Relaxed structures from a DFT study of one In atom on free-standing monolayer h-BN with a single N vacancy

They can include metastable forms and reference structures, such as a clean host or a free molecule. Learned potentials proposed many of the starting structures, and made any amorphous part.

A slab (B36InN35), relaxed in r2SCAN+rVV10:
72
Lattice="14.9964 0 0 -7.4982 12.9873 0 0 0 14" pbc="T T F"
B 1.137 0.525 5.605
B 7.592 11.709 5.615
N 1.15 2.027 5.66
N 3.701 2.131 5.697
B 2.423 2.803 5.665
B 4.956 2.868 5.716
N 2.453 4.27 5.668
N 4.964 4.314 5.689
B 1.217 5.013 5.709
B 3.708 5.023 5.669
B 6.215 5.049 5.718
N 1.234 6.466 5.709
N 3.731 6.483 5.665
N 6.226 6.5 5.695
B 2.483 7.203 5.686
B 4.984 7.233 5.671
B 7.474 7.23 5.73
N 2.497 8.654 5.705
N 5.009 8.696 5.668
N 7.485 8.686 5.712
B 3.747 9.395 5.704
B 6.264 9.456 5.67
N 6.299 10.946 5.66
B 3.714 0.695 5.773
B 6.223 0.709 5.803
N 6.212 2.154 5.772
B 7.463 2.881 5.807
N -0.028 4.283 5.788
N 7.464 4.328 5.78
B -1.269 5.022 5.844
B 8.716 5.052 5.818
N -1.263 6.469 5.815
N 8.72 6.5 5.79
N 11.226 6.485 5.848
B -2.511 7.194 5.836
B -0.012 7.192 5.766
B 9.977 7.213 5.825
N -2.505 8.637 5.837
N -0.005 8.64 5.777
N 9.981 8.658 5.832
B -3.753 9.358 5.845
B -1.254 9.361 5.816
B 1.245 9.37 5.758
B 8.734 9.393 5.791
N -6.249 10.844 5.798
N -3.741 10.797 5.847
N -1.252 10.807 5.825
N 1.246 10.815 5.799
N 3.757 10.838 5.779
B -4.978 11.511 5.819
B -2.5 11.527 5.832
B -0.006 11.534 5.818
B 2.496 11.544 5.83
N -5.034 12.946 5.784
N -2.525 12.97 5.811
N -0.021 12.979 5.825
N 9.98 -0.001 5.894
B 8.726 0.717 5.864
N 8.715 2.162 5.875
B -0.049 2.827 5.859
B 9.964 2.884 5.936
N 9.965 4.328 5.886
N 12.471 4.314 5.91
B 11.221 5.041 5.882
B 5.007 11.584 5.855
B 11.225 0.722 6.021
N 11.211 2.164 6.043
B 12.467 2.874 6.028
N 12.477 0.004 6.141
N 13.715 2.147 6.145
B 13.686 0.733 6.51
In -7.358 12.953 8.395

A slab (B36InN35), relaxed in r2SCAN+rVV10:
72
Lattice="14.9964 0 0 -7.4982 12.9873 0 0 0 14" pbc="T T F"
In -7.366 12.898 5.606
B 13.709 0.747 7.49
N 12.497 0.015 7.846
N 11.229 2.176 7.94
N 13.734 2.159 7.858
B 11.243 0.733 7.955
B 9.981 2.895 8.045
B 12.485 2.885 7.97
N 7.494 0.002 8.123
N 9.996 0.01 8.066
B 8.742 0.728 8.092
N 8.731 2.173 8.09
N 9.982 4.339 8.107
N 12.488 4.324 8.095
B 11.239 5.051 8.121
B -3.736 9.368 8.146
N -3.725 10.808 8.131
N -1.236 10.818 8.134
B -2.484 11.538 8.131
B 0.011 11.544 8.136
B 2.513 11.555 8.136
B 5.025 11.596 8.136
N -2.509 12.981 8.149
B 3.729 0.706 8.201
B 6.239 0.721 8.154
N 6.228 2.165 8.196
B -0.031 2.839 8.151
B 7.48 2.892 8.166
N -0.011 4.294 8.225
N 7.481 4.338 8.211
B -1.252 5.033 8.165
B 8.733 5.063 8.18
N -1.246 6.48 8.19
N 8.737 6.51 8.218
N 11.243 6.495 8.158
B -2.494 7.205 8.165
B 0.005 7.204 8.233
B 9.994 7.223 8.182
N -2.488 8.648 8.152
N -4.998 8.669 8.173
N 0.012 8.651 8.204
B -1.237 9.372 8.16
B 1.262 9.381 8.219
B 8.751 9.403 8.218
N 1.263 10.826 8.161
N 3.774 10.849 8.202
N -6.232 10.855 8.207
B -4.962 11.523 8.168
N -5.02 12.957 8.197
N 1.167 2.039 8.348
N 3.717 2.142 8.29
B 2.44 2.814 8.338
B 4.973 2.879 8.268
N 2.47 4.281 8.343
N 4.981 4.324 8.31
B 1.234 5.024 8.303
B 3.725 5.034 8.339
B 6.232 5.06 8.282
N 1.251 6.478 8.297
N 3.748 6.494 8.345
N 6.243 6.511 8.316
B 2.5 7.215 8.317
B 5.001 7.244 8.338
B 7.491 7.241 8.282
N 2.514 8.665 8.286
N 5.025 8.708 8.337
N 7.502 8.697 8.302
B 3.764 9.407 8.289
B 6.28 9.467 8.337
N 6.316 10.958 8.342
B 1.152 0.536 8.39
B 7.61 11.72 8.394

A slab (B36InN35), relaxed in r2SCAN+rVV10:
72
Lattice="14.9964 0 0 -7.4982 12.9873 0 0 0 14" pbc="T T F"
In -0.03 0.14 5.607
B 7.481 11.489 7.497
N 6.243 10.806 7.859
N 8.717 10.806 7.861
N 7.48 8.629 7.953
B 6.238 9.361 7.973
B 8.723 9.361 7.975
N -0.018 4.349 8.143
B 1.235 5.059 8.148
N 3.732 6.481 8.15
N 6.23 6.467 8.106
N 8.731 6.467 8.11
B 4.984 7.199 8.116
B 7.481 7.188 8.055
B 9.977 7.199 8.122
N 4.989 8.644 8.092
N 9.972 8.644 8.096
B -5.074 11.533 8.147
B 5.037 11.532 8.147
N -1.231 2.154 8.207
N 1.196 2.155 8.2
B -0.018 2.921 8.173
B 2.459 2.868 8.206
B 12.502 2.868 8.215
N 2.472 4.316 8.163
N 4.972 4.303 8.203
N 7.481 4.301 8.208
N 9.989 4.303 8.211
N 12.489 4.316 8.173
B 3.726 5.035 8.171
B 6.227 5.023 8.173
B 8.734 5.023 8.177
B 11.235 5.035 8.18
B -1.27 5.059 8.154
N -1.27 6.5 8.163
N 1.235 6.5 8.158
N 11.229 6.481 8.158
B -2.523 7.216 8.169
B -0.018 7.221 8.177
B 2.488 7.216 8.163
N -2.527 8.66 8.192
N -0.018 8.663 8.22
N 2.491 8.66 8.188
B -3.783 9.378 8.164
B -1.275 9.381 8.239
B 1.239 9.381 8.237
B 3.748 9.378 8.161
N -3.802 10.822 8.219
N 3.766 10.822 8.219
B 3.64 0.698 8.331
B 6.205 0.701 8.328
B 8.756 0.701 8.331
B 11.321 0.697 8.336
N 3.696 2.14 8.287
N 6.218 2.143 8.3
N 8.743 2.143 8.304
N 11.265 2.14 8.295
B 4.962 2.859 8.265
B 7.481 2.859 8.273
B 9.999 2.859 8.273
N -1.281 10.823 8.296
N 1.245 10.823 8.296
B -2.548 11.535 8.296
B -0.018 11.537 8.317
B 2.512 11.535 8.298
N -5.166 12.971 8.343
N -2.573 12.978 8.332
N -0.018 12.978 8.337
N 2.538 12.977 8.336
N 5.131 12.97 8.345
B 1.024 0.722 8.39
B 13.938 0.721 8.393
